Relaxed structures from a DFT study of an adlayer of atomic O on Ni(111)

They can include metastable forms and reference structures, such as a clean host or a free molecule. Learned potentials proposed many of the starting structures, and made any amorphous part.

A slab (Ni64O8, net moment 34 μB), relaxed in rev-vdW-DF2 with the first 32 atoms held:
72
Lattice="9.8909 0 0 -4.9455 8.5658 0 0 0 20" pbc="T T F"
Ni 0 0 6
Ni 2.473 0 6
Ni 4.946 0 6
Ni 7.418 0 6
Ni -1.236 2.141 6
Ni 1.236 2.141 6
Ni 3.709 2.141 6
Ni 6.182 2.141 6
Ni -2.473 4.283 6
Ni 0 4.283 6
Ni 2.473 4.283 6
Ni 4.946 4.283 6
Ni -3.709 6.424 6
Ni -1.236 6.424 6
Ni 1.236 6.424 6
Ni 3.709 6.424 6
Ni 0 1.428 8.019
Ni 2.473 1.428 8.019
Ni 4.946 1.428 8.019
Ni 7.418 1.428 8.019
Ni -1.236 3.569 8.019
Ni 1.236 3.569 8.019
Ni 3.709 3.569 8.019
Ni 6.182 3.569 8.019
Ni -2.473 5.71 8.019
Ni 0 5.71 8.019
Ni 2.473 5.71 8.019
Ni 4.946 5.71 8.019
Ni -3.709 7.852 8.019
Ni -1.236 7.852 8.019
Ni 1.236 7.852 8.019
Ni 3.709 7.852 8.019
Ni 1.224 0.714 10.032
Ni 3.718 0.704 9.985
Ni 2.456 2.842 10.036
Ni 4.965 2.846 10.02
Ni 1.239 4.992 10.017
Ni 3.71 5.006 9.998
Ni 6.186 4.984 9.993
Ni -2.453 7.126 10.021
Ni -0.01 7.138 10.033
Ni 6.205 0.702 10.057
Ni 8.667 0.718 10.067
Ni 7.421 2.84 10.063
Ni 0.006 2.861 10.07
Ni -1.222 4.992 10.05
Ni 4.942 7.147 10.05
Ni 2.49 7.152 10.058
Ni 3.68 2.137 11.972
Ni 2.501 4.246 12.012
Ni 4.953 4.269 12.021
Ni 7.381 4.284 12.039
Ni 6.191 6.401 11.976
Ni 1.25 6.479 11.976
Ni -2.437 8.556 11.979
Ni -0.019 8.546 12.053
Ni -1.225 2.228 12.154
Ni 6.132 2.18 12.194
Ni 0.08 4.319 12.184
Ni 3.701 6.36 12.177
Ni -4.88 8.499 12.227
Ni 2.479 8.56 12.224
Ni 1.285 2.135 12.267
Ni -1.237 6.462 12.283
O 4.778 1.388 13.173
O 7.427 1.512 13.242
O 3.713 4.84 13.207
O -2.608 5.67 13.201
O 0.181 5.82 13.233
O 1.427 0.603 13.251
O 0.008 2.916 13.302
O 3.728 7.77 13.28

A slab (Ni64O8, net moment 34 μB), relaxed in rev-vdW-DF2 with the first 32 atoms held:
72
Lattice="9.8909 0 0 -4.9455 8.5658 0 0 0 20" pbc="T T F"
Ni 0 0 6
Ni 2.473 0 6
Ni 4.946 0 6
Ni 7.418 0 6
Ni -1.236 2.141 6
Ni 1.236 2.141 6
Ni 3.709 2.141 6
Ni 6.182 2.141 6
Ni -2.473 4.283 6
Ni 0 4.283 6
Ni 2.473 4.283 6
Ni 4.946 4.283 6
Ni -3.709 6.424 6
Ni -1.236 6.424 6
Ni 1.236 6.424 6
Ni 3.709 6.424 6
Ni 0 1.428 8.019
Ni 2.473 1.428 8.019
Ni 4.946 1.428 8.019
Ni 7.418 1.428 8.019
Ni -1.236 3.569 8.019
Ni 1.236 3.569 8.019
Ni 3.709 3.569 8.019
Ni 6.182 3.569 8.019
Ni -2.473 5.71 8.019
Ni 0 5.71 8.019
Ni 2.473 5.71 8.019
Ni 4.946 5.71 8.019
Ni -3.709 7.852 8.019
Ni -1.236 7.852 8.019
Ni 1.236 7.852 8.019
Ni 3.709 7.852 8.019
Ni 1.25 0.707 10.018
Ni 3.715 0.689 10.04
Ni 6.176 0.714 10.015
Ni 8.653 0.702 10.021
Ni 0.006 2.864 10.003
Ni 2.478 2.853 10.012
Ni 4.94 2.872 10.025
Ni 7.427 2.87 10.015
Ni 1.222 5.006 10.046
Ni 3.726 4.978 10.027
Ni 2.479 7.124 10.022
Ni 4.967 7.125 10.017
Ni -1.234 4.979 10.064
Ni 6.189 5.004 10.096
Ni -2.487 7.136 10.062
Ni 0.007 7.141 10.06
Ni 7.45 0.015 12.008
Ni 9.846 0.001 12
Ni 6.216 2.116 11.96
Ni 8.656 2.1 12.014
Ni 1.244 2.155 12.025
Ni 3.688 2.166 12.009
Ni 2.486 4.24 12.018
Ni -1.217 6.433 11.999
Ni 3.719 6.428 11.984
Ni 2.478 0.049 12.196
Ni 4.956 0.016 12.213
Ni -2.448 4.252 12.224
Ni 1.259 6.441 12.186
Ni 4.894 4.225 12.265
Ni 0.012 4.274 12.292
Ni -3.71 6.447 12.59
O -0.042 2.672 13.209
O 6.189 3.349 13.227
O 1.409 4.987 13.245
O 1.378 7.938 13.24
O 3.736 0.876 13.252
O -2.178 5.698 13.298
O 4.654 5.692 13.306
O -3.839 8.136 13.285

A slab (Ni64O9, net moment 32 μB), relaxed in rev-vdW-DF2 with the first 32 atoms held:
73
Lattice="9.8909 0 0 -4.9455 8.5658 0 0 0 20" pbc="T T F"
Ni 0 0 6
Ni 2.473 0 6
Ni 4.946 0 6
Ni 7.418 0 6
Ni -1.236 2.141 6
Ni 1.236 2.141 6
Ni 3.709 2.141 6
Ni 6.182 2.141 6
Ni -2.473 4.283 6
Ni 0 4.283 6
Ni 2.473 4.283 6
Ni 4.946 4.283 6
Ni -3.709 6.424 6
Ni -1.236 6.424 6
Ni 1.236 6.424 6
Ni 3.709 6.424 6
Ni 0 1.428 8.019
Ni 2.473 1.428 8.019
Ni 4.946 1.428 8.019
Ni 7.418 1.428 8.019
Ni -1.236 3.569 8.019
Ni 1.236 3.569 8.019
Ni 3.709 3.569 8.019
Ni 6.182 3.569 8.019
Ni -2.473 5.71 8.019
Ni 0 5.71 8.019
Ni 2.473 5.71 8.019
Ni 4.946 5.71 8.019
Ni -3.709 7.852 8.019
Ni -1.236 7.852 8.019
Ni 1.236 7.852 8.019
Ni 3.709 7.852 8.019
Ni 1.241 0.697 10.039
Ni -0.006 2.858 10.039
Ni 2.486 2.858 10.039
Ni -1.24 4.982 10.029
Ni 1.24 4.982 10.009
Ni 3.719 4.982 10.029
Ni 6.186 4.979 10.032
Ni -2.473 7.159 10.002
Ni 0.009 7.161 9.999
Ni 2.472 7.16 9.999
Ni 4.953 7.159 10.002
Ni 3.709 0.724 10.079
Ni 6.187 0.708 10.078
Ni 8.662 0.724 10.078
Ni 4.956 2.856 10.057
Ni 7.415 2.856 10.058
Ni -1.236 6.411 11.924
Ni 3.72 6.412 11.924
Ni 1.242 2.12 11.992
Ni -3.702 6.444 11.971
Ni 1.243 6.449 11.962
Ni -1.2 2.189 12.143
Ni 3.684 2.189 12.143
Ni 0.045 4.316 12.127
Ni 2.441 4.316 12.129
Ni 6.188 2.155 12.15
Ni -2.479 4.34 12.223
Ni 4.963 4.341 12.219
Ni 0.01 8.492 12.199
Ni 2.474 8.493 12.199
Ni -4.916 8.539 12.275
Ni -2.49 8.539 12.28
O 4.919 1.414 13.207
O 7.456 1.414 13.207
O 1.242 5.175 13.213
O -1.235 7.625 13.224
O 3.721 7.627 13.223
O 1.241 0.884 13.282
O -1.164 3.639 13.255
O 3.651 3.639 13.255
O 6.186 5.19 13.26

A slab (Ni64O9, net moment 33.1 μB), relaxed in rev-vdW-DF2 with the first 32 atoms held:
73
Lattice="9.8909 0 0 -4.9455 8.5658 0 0 0 20" pbc="T T F"
Ni 0 0 6
Ni 2.473 0 6
Ni 4.946 0 6
Ni 7.418 0 6
Ni -1.236 2.141 6
Ni 1.236 2.141 6
Ni 3.709 2.141 6
Ni 6.182 2.141 6
Ni -2.473 4.283 6
Ni 0 4.283 6
Ni 2.473 4.283 6
Ni 4.946 4.283 6
Ni -3.709 6.424 6
Ni -1.236 6.424 6
Ni 1.236 6.424 6
Ni 3.709 6.424 6
Ni 0 1.428 8.019
Ni 2.473 1.428 8.019
Ni 4.946 1.428 8.019
Ni 7.418 1.428 8.019
Ni -1.236 3.569 8.019
Ni 1.236 3.569 8.019
Ni 3.709 3.569 8.019
Ni 6.182 3.569 8.019
Ni -2.473 5.71 8.019
Ni 0 5.71 8.019
Ni 2.473 5.71 8.019
Ni 4.946 5.71 8.019
Ni -3.709 7.852 8.019
Ni -1.236 7.852 8.019
Ni 1.236 7.852 8.019
Ni 3.709 7.852 8.019
Ni 1.245 0.701 10.019
Ni 6.192 0.71 10.008
Ni -0.002 2.845 10.045
Ni 2.483 2.86 10.026
Ni 7.424 2.862 10.033
Ni -1.228 4.979 10.018
Ni 1.255 4.994 10.035
Ni 3.724 4.986 10.032
Ni -2.481 7.138 10.027
Ni 0.006 7.128 10.006
Ni 2.478 7.142 10.044
Ni 4.967 7.127 10.003
Ni 3.705 0.724 10.064
Ni 8.654 0.718 10.072
Ni 4.939 2.851 10.063
Ni 6.195 5.003 10.067
Ni 4.939 0.003 11.998
Ni 1.222 2.097 11.992
Ni 6.163 2.119 12.023
Ni -1.267 6.409 11.96
Ni 3.78 6.429 11.988
Ni -4.911 8.539 12.022
Ni -2.448 4.31 12.134
Ni 0.069 4.285 12.086
Ni 2.52 4.316 12.141
Ni 5.026 4.291 12.114
Ni 1.245 6.397 12.118
Ni -1.176 2.118 12.201
Ni 3.733 2.115 12.219
Ni -2.443 8.506 12.188
Ni 2.486 8.531 12.207
Ni 6.134 6.503 12.91
O 2.341 1.425 13.208
O 7.36 1.476 13.201
O -1.141 3.629 13.218
O 3.775 3.619 13.238
O 1.104 7.824 13.195
O 1.266 4.984 13.261
O 4.561 7.358 13.327
O 6.225 4.758 13.395
O -2.108 7.144 13.36

A slab (Ni64O9, net moment 32.6 μB), relaxed in rev-vdW-DF2 with the first 32 atoms held:
73
Lattice="9.8909 0 0 -4.9455 8.5658 0 0 0 20" pbc="T T F"
Ni 0 0 6
Ni 2.473 0 6
Ni 4.946 0 6
Ni 7.418 0 6
Ni -1.236 2.141 6
Ni 1.236 2.141 6
Ni 3.709 2.141 6
Ni 6.182 2.141 6
Ni -2.473 4.283 6
Ni 0 4.283 6
Ni 2.473 4.283 6
Ni 4.946 4.283 6
Ni -3.709 6.424 6
Ni -1.236 6.424 6
Ni 1.236 6.424 6
Ni 3.709 6.424 6
Ni 0 1.428 8.019
Ni 2.473 1.428 8.019
Ni 4.946 1.428 8.019
Ni 7.418 1.428 8.019
Ni -1.236 3.569 8.019
Ni 1.236 3.569 8.019
Ni 3.709 3.569 8.019
Ni 6.182 3.569 8.019
Ni -2.473 5.71 8.019
Ni 0 5.71 8.019
Ni 2.473 5.71 8.019
Ni 4.946 5.71 8.019
Ni -3.709 7.852 8.019
Ni -1.236 7.852 8.019
Ni 1.236 7.852 8.019
Ni 3.709 7.852 8.019
Ni 1.237 0.706 10.016
Ni 6.202 0.705 10.011
Ni 4.942 2.842 10.049
Ni 2.48 2.859 10.026
Ni 7.428 2.858 10.034
Ni -1.225 4.98 10.025
Ni 1.252 4.995 10.048
Ni 3.716 4.985 10.027
Ni -2.474 7.143 10.02
Ni 0.017 7.13 9.999
Ni 2.476 7.149 10.05
Ni 4.966 7.128 10.014
Ni 3.712 0.724 10.052
Ni 8.643 0.719 10.077
Ni -0.008 2.843 10.055
Ni 6.192 4.995 10.053
Ni 4.953 0.01 11.978
Ni 1.214 2.106 11.999
Ni 6.166 2.105 12.003
Ni -1.215 6.428 11.97
Ni 3.754 6.406 11.984
Ni -4.926 8.562 12.019
Ni 0.067 4.276 12.103
Ni 4.994 4.271 12.081
Ni 1.22 6.401 12.144
Ni -2.472 8.546 12.137
Ni -1.192 2.115 12.246
Ni 3.732 2.111 12.2
Ni -2.433 4.286 12.15
Ni 2.513 4.308 12.151
Ni -3.68 6.427 12.27
Ni 2.512 8.496 12.513
O 2.35 1.427 13.203
O -1.14 3.631 13.246
O 3.783 3.602 13.236
O -2.284 7.134 13.236
O 4.002 7.67 13.239
O 7.291 1.563 13.269
O 6.174 4.908 13.271
O 1.271 4.978 13.274
O 0.981 7.805 13.258

A slab (Ni64O9, net moment 32.6 μB), relaxed in rev-vdW-DF2 with the first 32 atoms held:
73
Lattice="9.8909 0 0 -4.9455 8.5658 0 0 0 20" pbc="T T F"
Ni 0 0 6
Ni 2.473 0 6
Ni 4.946 0 6
Ni 7.418 0 6
Ni -1.236 2.141 6
Ni 1.236 2.141 6
Ni 3.709 2.141 6
Ni 6.182 2.141 6
Ni -2.473 4.283 6
Ni 0 4.283 6
Ni 2.473 4.283 6
Ni 4.946 4.283 6
Ni -3.709 6.424 6
Ni -1.236 6.424 6
Ni 1.236 6.424 6
Ni 3.709 6.424 6
Ni 0 1.428 8.019
Ni 2.473 1.428 8.019
Ni 4.946 1.428 8.019
Ni 7.418 1.428 8.019
Ni -1.236 3.569 8.019
Ni 1.236 3.569 8.019
Ni 3.709 3.569 8.019
Ni 6.182 3.569 8.019
Ni -2.473 5.71 8.019
Ni 0 5.71 8.019
Ni 2.473 5.71 8.019
Ni 4.946 5.71 8.019
Ni -3.709 7.852 8.019
Ni -1.236 7.852 8.019
Ni 1.236 7.852 8.019
Ni 3.709 7.852 8.019
Ni 1.249 0.707 10.006
Ni 3.714 0.692 10.038
Ni 6.178 0.718 10.044
Ni 8.643 0.706 10.037
Ni 2.492 2.85 10.002
Ni -0.004 2.857 10.017
Ni 7.424 2.864 10.048
Ni 1.227 4.998 10.017
Ni 3.729 4.979 10.01
Ni 0.001 7.143 10.038
Ni 2.475 7.14 10.026
Ni 4.964 7.127 10.007
Ni 4.968 2.865 10.061
Ni -1.232 4.975 10.059
Ni 6.194 5.005 10.084
Ni -2.491 7.139 10.056
Ni 1.282 2.159 11.99
Ni 3.708 2.164 12.014
Ni 2.496 4.236 11.994
Ni -1.229 6.434 11.984
Ni 3.711 6.435 11.96
Ni 4.937 8.553 11.968
Ni -1.175 2.128 12.098
Ni 6.199 2.115 12.131
Ni 1.236 6.38 12.081
Ni 2.496 8.498 12.121
Ni 2.47 0.061 12.204
Ni -2.443 4.305 12.216
Ni 4.873 4.274 12.206
Ni -0.034 8.541 12.181
Ni 0.025 4.264 12.267
Ni -3.705 6.468 12.611
O 7.508 1.374 13.189
O 0.098 2.71 13.231
O 6.133 3.52 13.233
O 1.422 4.987 13.217
O 1.232 7.765 13.224
O 3.746 0.872 13.252
O -2.168 5.728 13.313
O 4.639 5.721 13.289
O -3.842 8.152 13.299

A slab (Ni64O10, net moment 32.2 μB), relaxed in rev-vdW-DF2 with the first 32 atoms held:
74
Lattice="9.8909 0 0 -4.9455 8.5658 0 0 0 20" pbc="T T F"
Ni 0 0 6
Ni 2.473 0 6
Ni 4.946 0 6
Ni 7.418 0 6
Ni -1.236 2.141 6
Ni 1.236 2.141 6
Ni 3.709 2.141 6
Ni 6.182 2.141 6
Ni -2.473 4.283 6
Ni 0 4.283 6
Ni 2.473 4.283 6
Ni 4.946 4.283 6
Ni -3.709 6.424 6
Ni -1.236 6.424 6
Ni 1.236 6.424 6
Ni 3.709 6.424 6
Ni 0 1.428 8.019
Ni 2.473 1.428 8.019
Ni 4.946 1.428 8.019
Ni 7.418 1.428 8.019
Ni -1.236 3.569 8.019
Ni 1.236 3.569 8.019
Ni 3.709 3.569 8.019
Ni 6.182 3.569 8.019
Ni -2.473 5.71 8.019
Ni 0 5.71 8.019
Ni 2.473 5.71 8.019
Ni 4.946 5.71 8.019
Ni -3.709 7.852 8.019
Ni -1.236 7.852 8.019
Ni 1.236 7.852 8.019
Ni 3.709 7.852 8.019
Ni 3.703 0.715 10.006
Ni 6.209 0.714 10.018
Ni 2.472 2.833 10.041
Ni 4.946 2.849 10.031
Ni 7.432 2.832 10.034
Ni -1.219 4.982 10.002
Ni 1.218 4.995 10.037
Ni 3.714 5.003 10.014
Ni 6.187 4.995 10.023
Ni -2.486 7.13 10.028
Ni 0.016 7.132 9.99
Ni 4.944 7.15 10.042
Ni 1.236 0.725 10.052
Ni 8.671 0.725 10.089
Ni -0.007 2.861 10.115
Ni 2.482 7.132 10.052
Ni 2.493 4.296 11.946
Ni -1.24 6.417 11.948
Ni 4.949 4.246 12.05
Ni -2.453 4.307 11.967
Ni 0.018 8.558 11.955
Ni 6.163 2.14 12.1
Ni 3.698 6.396 12.137
Ni 6.211 6.351 12.106
Ni 1.237 6.47 12.144
Ni -2.407 8.543 12.091
Ni 2.485 8.528 12.125
Ni 3.702 2.111 12.227
Ni 1.274 2.183 12.19
Ni -4.904 8.545 12.161
Ni 8.616 2.154 12.407
Ni 0.036 4.346 12.588
O 3.807 0.577 13.218
O 4.972 2.92 13.245
O 4.945 5.624 13.205
O -3.591 7.773 13.192
O 7.232 1.306 13.279
O 0.094 1.366 13.296
O 1.577 3.605 13.295
O -1.502 3.728 13.337
O -0.109 6.034 13.271
O 2.51 7.113 13.276

A slab (Ni64O10, net moment 32.5 μB), relaxed in rev-vdW-DF2 with the first 32 atoms held:
74
Lattice="9.8909 0 0 -4.9455 8.5658 0 0 0 20" pbc="T T F"
Ni 0 0 6
Ni 2.473 0 6
Ni 4.946 0 6
Ni 7.418 0 6
Ni -1.236 2.141 6
Ni 1.236 2.141 6
Ni 3.709 2.141 6
Ni 6.182 2.141 6
Ni -2.473 4.283 6
Ni 0 4.283 6
Ni 2.473 4.283 6
Ni 4.946 4.283 6
Ni -3.709 6.424 6
Ni -1.236 6.424 6
Ni 1.236 6.424 6
Ni 3.709 6.424 6
Ni 0 1.428 8.019
Ni 2.473 1.428 8.019
Ni 4.946 1.428 8.019
Ni 7.418 1.428 8.019
Ni -1.236 3.569 8.019
Ni 1.236 3.569 8.019
Ni 3.709 3.569 8.019
Ni 6.182 3.569 8.019
Ni -2.473 5.71 8.019
Ni 0 5.71 8.019
Ni 2.473 5.71 8.019
Ni 4.946 5.71 8.019
Ni -3.709 7.852 8.019
Ni -1.236 7.852 8.019
Ni 1.236 7.852 8.019
Ni 3.709 7.852 8.019
Ni 3.719 0.72 10.025
Ni 6.205 0.706 10.027
Ni 8.658 0.686 10.03
Ni -0.005 2.837 10.012
Ni 2.46 2.866 10.04
Ni 4.963 2.866 10.045
Ni 7.419 2.853 10.019
Ni -1.243 5.001 10.033
Ni 1.252 4.98 10.001
Ni -2.481 7.139 10.024
Ni 0 7.145 9.997
Ni 2.504 7.146 10.016
Ni 1.239 0.711 10.068
Ni 3.711 4.971 10.101
Ni 6.169 4.989 10.053
Ni 4.956 7.135 10.077
Ni 1.219 6.416 11.888
Ni 5.032 0.023 12.042
Ni 8.637 2.059 11.988
Ni 3.696 2.175 11.973
Ni -0.021 4.282 11.963
Ni 2.515 0.048 12.101
Ni 6.235 2.064 12.081
Ni -2.397 4.211 12.104
Ni -3.665 6.427 12.132
Ni -1.152 6.44 12.064
Ni 3.717 6.429 12.084
Ni 1.205 2.169 12.178
Ni 4.935 8.541 12.246
Ni 4.926 4.265 12.536
Ni 2.399 4.392 12.667
O -2.322 5.67 13.156
O -1.138 7.884 13.165
Ni 2.423 8.16 13.194
O 1.332 0.713 13.253
O 8.641 0.835 13.311
O 6.396 3.401 13.263
O 0.893 3.576 13.302
O 4.962 5.948 13.305
O 2.284 6.296 13.334
O 6.019 0.764 13.359
O 3.647 3.277 13.369

A slab (Ni64O10, net moment 31.4 μB), relaxed in rev-vdW-DF2 with the first 32 atoms held:
74
Lattice="9.8909 0 0 -4.9455 8.5658 0 0 0 20" pbc="T T F"
Ni 0 0 6
Ni 2.473 0 6
Ni 4.946 0 6
Ni 7.418 0 6
Ni -1.236 2.141 6
Ni 1.236 2.141 6
Ni 3.709 2.141 6
Ni 6.182 2.141 6
Ni -2.473 4.283 6
Ni 0 4.283 6
Ni 2.473 4.283 6
Ni 4.946 4.283 6
Ni -3.709 6.424 6
Ni -1.236 6.424 6
Ni 1.236 6.424 6
Ni 3.709 6.424 6
Ni 0 1.428 8.019
Ni 2.473 1.428 8.019
Ni 4.946 1.428 8.019
Ni 7.418 1.428 8.019
Ni -1.236 3.569 8.019
Ni 1.236 3.569 8.019
Ni 3.709 3.569 8.019
Ni 6.182 3.569 8.019
Ni -2.473 5.71 8.019
Ni 0 5.71 8.019
Ni 2.473 5.71 8.019
Ni 4.946 5.71 8.019
Ni -3.709 7.852 8.019
Ni -1.236 7.852 8.019
Ni 1.236 7.852 8.019
Ni 3.709 7.852 8.019
Ni 3.701 0.712 9.992
Ni 6.202 0.721 10.015
Ni 0 2.825 10.05
Ni 2.455 2.862 10.034
Ni 4.956 2.864 10.024
Ni 7.44 2.855 10.04
Ni -1.252 4.994 10.037
Ni 1.236 4.986 10
Ni 3.707 5.004 10.047
Ni 6.177 5.006 10.033
Ni -0.003 7.116 9.996
Ni 2.498 7.134 10.018
Ni 1.242 0.716 10.098
Ni 8.666 0.699 10.05
Ni -2.483 7.145 10.056
Ni 4.945 7.129 10.092
Ni 4.989 0.013 11.934
Ni 3.744 2.151 11.967
Ni -0.047 4.302 11.974
Ni 1.264 6.388 11.96
Ni 6.128 2.11 12.061
Ni 7.435 4.241 12.117
Ni 2.482 4.34 12.117
Ni 4.876 4.306 12.085
Ni -1.151 6.394 12.121
Ni 2.439 8.466 12.11
Ni 2.521 0.004 12.227
Ni 8.638 2.138 12.172
Ni -3.69 6.435 12.161
Ni -4.916 8.519 12.157
Ni 1.249 2.202 12.348
Ni 3.686 6.462 12.854
O 7.326 1.354 13.173
O 2.682 1.509 13.233
O 6.111 3.541 13.158
O 1.109 3.848 13.216
O -2.382 5.661 13.204
O -1.011 7.857 13.166
O -0.062 1.378 13.277
O 2.078 7.165 13.347
O 3.707 4.732 13.393
O 5.217 7.246 13.432

A slab (Ni64O10, net moment 31.5 μB), relaxed in rev-vdW-DF2 with the first 32 atoms held:
74
Lattice="9.8909 0 0 -4.9455 8.5658 0 0 0 20" pbc="T T F"
Ni 0 0 6
Ni 2.473 0 6
Ni 4.946 0 6
Ni 7.418 0 6
Ni -1.236 2.141 6
Ni 1.236 2.141 6
Ni 3.709 2.141 6
Ni 6.182 2.141 6
Ni -2.473 4.283 6
Ni 0 4.283 6
Ni 2.473 4.283 6
Ni 4.946 4.283 6
Ni -3.709 6.424 6
Ni -1.236 6.424 6
Ni 1.236 6.424 6
Ni 3.709 6.424 6
Ni 0 1.428 8.019
Ni 2.473 1.428 8.019
Ni 4.946 1.428 8.019
Ni 7.418 1.428 8.019
Ni -1.236 3.569 8.019
Ni 1.236 3.569 8.019
Ni 3.709 3.569 8.019
Ni 6.182 3.569 8.019
Ni -2.473 5.71 8.019
Ni 0 5.71 8.019
Ni 2.473 5.71 8.019
Ni 4.946 5.71 8.019
Ni -3.709 7.852 8.019
Ni -1.236 7.852 8.019
Ni 1.236 7.852 8.019
Ni 3.709 7.852 8.019
Ni 1.237 0.716 10.044
Ni 3.694 0.711 10.017
Ni 6.194 0.714 10.024
Ni 8.666 0.71 10.046
Ni 2.482 2.835 10.026
Ni 7.425 2.842 10.029
Ni 4.944 2.854 10.033
Ni -1.22 4.992 10.024
Ni 1.228 4.999 10.016
Ni 3.72 5.013 10.008
Ni 6.179 5.003 10.024
Ni -0.007 7.122 10.024
Ni 2.474 7.149 10.039
Ni -0.005 2.864 10.071
Ni -2.481 7.126 10.072
Ni 4.957 7.14 10.065
Ni 2.514 4.297 11.934
Ni -2.432 4.236 11.973
Ni -0.001 8.556 11.968
Ni -1.262 2.191 12.14
Ni 1.292 2.168 12.119
Ni 6.166 2.181 12.098
Ni 4.905 4.257 12.062
Ni -1.24 6.416 12.14
Ni 3.655 6.441 12.106
Ni 1.257 6.482 12.101
Ni -2.45 8.561 12.139
Ni 4.944 8.564 12.135
Ni 7.396 0.021 12.153
Ni 3.709 2.105 12.231
Ni 0.026 4.282 12.264
Ni 6.146 6.369 12.283
O 3.804 0.57 13.232
O 0.012 1.473 13.184
O 7.353 1.47 13.236
O 1.468 3.613 13.193
O -2.426 5.509 13.199
O 4.761 5.612 13.239
O 0.053 5.819 13.239
O 4.977 2.918 13.253
O 2.475 7.17 13.27
O -3.692 7.898 13.253

A slab (Ni64O12, net moment 30.8 μB), relaxed in rev-vdW-DF2 with the first 32 atoms held:
76
Lattice="9.8909 0 0 -4.9455 8.5658 0 0 0 20" pbc="T T F"
Ni 0 0 6
Ni 2.473 0 6
Ni 4.946 0 6
Ni 7.418 0 6
Ni -1.236 2.141 6
Ni 1.236 2.141 6
Ni 3.709 2.141 6
Ni 6.182 2.141 6
Ni -2.473 4.283 6
Ni 0 4.283 6
Ni 2.473 4.283 6
Ni 4.946 4.283 6
Ni -3.709 6.424 6
Ni -1.236 6.424 6
Ni 1.236 6.424 6
Ni 3.709 6.424 6
Ni 0 1.428 8.019
Ni 2.473 1.428 8.019
Ni 4.946 1.428 8.019
Ni 7.418 1.428 8.019
Ni -1.236 3.569 8.019
Ni 1.236 3.569 8.019
Ni 3.709 3.569 8.019
Ni 6.182 3.569 8.019
Ni -2.473 5.71 8.019
Ni 0 5.71 8.019
Ni 2.473 5.71 8.019
Ni 4.946 5.71 8.019
Ni -3.709 7.852 8.019
Ni -1.236 7.852 8.019
Ni 1.236 7.852 8.019
Ni 3.709 7.852 8.019
Ni 1.233 0.711 10.036
Ni 3.713 0.712 10.014
Ni 6.191 0.712 10.037
Ni 8.657 0.706 10.022
Ni 0 2.855 10.04
Ni 2.473 2.859 10.036
Ni 4.951 2.859 10.036
Ni 7.425 2.856 10.04
Ni -1.234 4.99 10.04
Ni 1.244 4.999 10.022
Ni 3.712 5.007 10.045
Ni 6.179 4.998 10.023
Ni -2.473 7.131 10.036
Ni 0.007 7.131 10.037
Ni 2.487 7.13 10.044
Ni 4.938 7.13 10.045
Ni 1.227 2.146 12.133
Ni 6.2 2.147 12.132
Ni -1.232 2.17 12.102
Ni 3.713 2.179 12.097
Ni -2.441 4.264 12.105
Ni -0.023 4.264 12.102
Ni 2.526 4.322 12.084
Ni 4.901 4.322 12.085
Ni -1.231 6.406 12.132
Ni 1.302 6.444 12.085
Ni 6.127 6.443 12.086
Ni -2.502 8.543 12.098
Ni 0.039 8.544 12.096
Ni 2.489 8.5 12.085
Ni 4.938 8.499 12.084
Ni 3.715 6.421 12.854
O -0.045 1.376 13.175
O 2.485 1.42 13.168
O 4.942 1.42 13.167
O 7.473 1.378 13.175
O 1.258 3.633 13.175
O 6.17 3.632 13.176
O -2.533 5.689 13.177
O 0.072 5.688 13.175
O -1.231 7.858 13.167
O 3.713 4.695 13.399
O 2.221 7.284 13.399
O 5.209 7.285 13.399

A slab (Ni64O12, net moment 29 μB), relaxed in rev-vdW-DF2 with the first 32 atoms held:
76
Lattice="9.8909 0 0 -4.9455 8.5658 0 0 0 20" pbc="T T F"
Ni 0 0 6
Ni 2.473 0 6
Ni 4.946 0 6
Ni 7.418 0 6
Ni -1.236 2.141 6
Ni 1.236 2.141 6
Ni 3.709 2.141 6
Ni 6.182 2.141 6
Ni -2.473 4.283 6
Ni 0 4.283 6
Ni 2.473 4.283 6
Ni 4.946 4.283 6
Ni -3.709 6.424 6
Ni -1.236 6.424 6
Ni 1.236 6.424 6
Ni 3.709 6.424 6
Ni 0 1.428 8.019
Ni 2.473 1.428 8.019
Ni 4.946 1.428 8.019
Ni 7.418 1.428 8.019
Ni -1.236 3.569 8.019
Ni 1.236 3.569 8.019
Ni 3.709 3.569 8.019
Ni 6.182 3.569 8.019
Ni -2.473 5.71 8.019
Ni 0 5.71 8.019
Ni 2.473 5.71 8.019
Ni 4.946 5.71 8.019
Ni -3.709 7.852 8.019
Ni -1.236 7.852 8.019
Ni 1.236 7.852 8.019
Ni 3.709 7.852 8.019
Ni 1.238 0.714 10.016
Ni 6.18 0.715 10.014
Ni 8.649 0.72 10.034
Ni -0.008 2.857 10.035
Ni 2.479 2.852 10.022
Ni 7.425 2.851 10.038
Ni -1.238 4.997 10.014
Ni 1.231 5.002 10.035
Ni 3.71 4.996 10.016
Ni 0.007 7.134 10.037
Ni 2.465 7.14 10.034
Ni 4.951 7.135 10.022
Ni 3.707 0.72 10.052
Ni 4.94 2.854 10.053
Ni 6.18 5.002 10.053
Ni -2.478 7.137 10.052
Ni 1.264 2.135 12.037
Ni 2.492 4.262 12.037
Ni 3.735 6.417 12.036
Ni -4.926 8.546 12.036
Ni 4.941 0.006 12.08
Ni 6.175 2.142 12.081
Ni -2.476 4.288 12.08
Ni 0.02 4.271 12.113
Ni -1.242 6.424 12.078
Ni 2.493 8.554 12.112
Ni 2.465 0.005 12.189
Ni -1.188 2.114 12.217
Ni 4.936 4.287 12.192
Ni 1.284 6.396 12.215
Ni 3.669 2.165 12.315
Ni 6.142 6.447 12.306
O 0.187 1.32 13.209
O 7.374 1.413 13.206
O -1.246 3.615 13.207
O 2.659 5.603 13.208
O -0.045 5.697 13.206
O 1.226 7.898 13.204
O 3.749 0.645 13.271
O 5.025 2.854 13.272
O 2.266 2.975 13.262
O 6.223 4.93 13.268
O -2.394 7.136 13.267
O 4.74 7.256 13.258
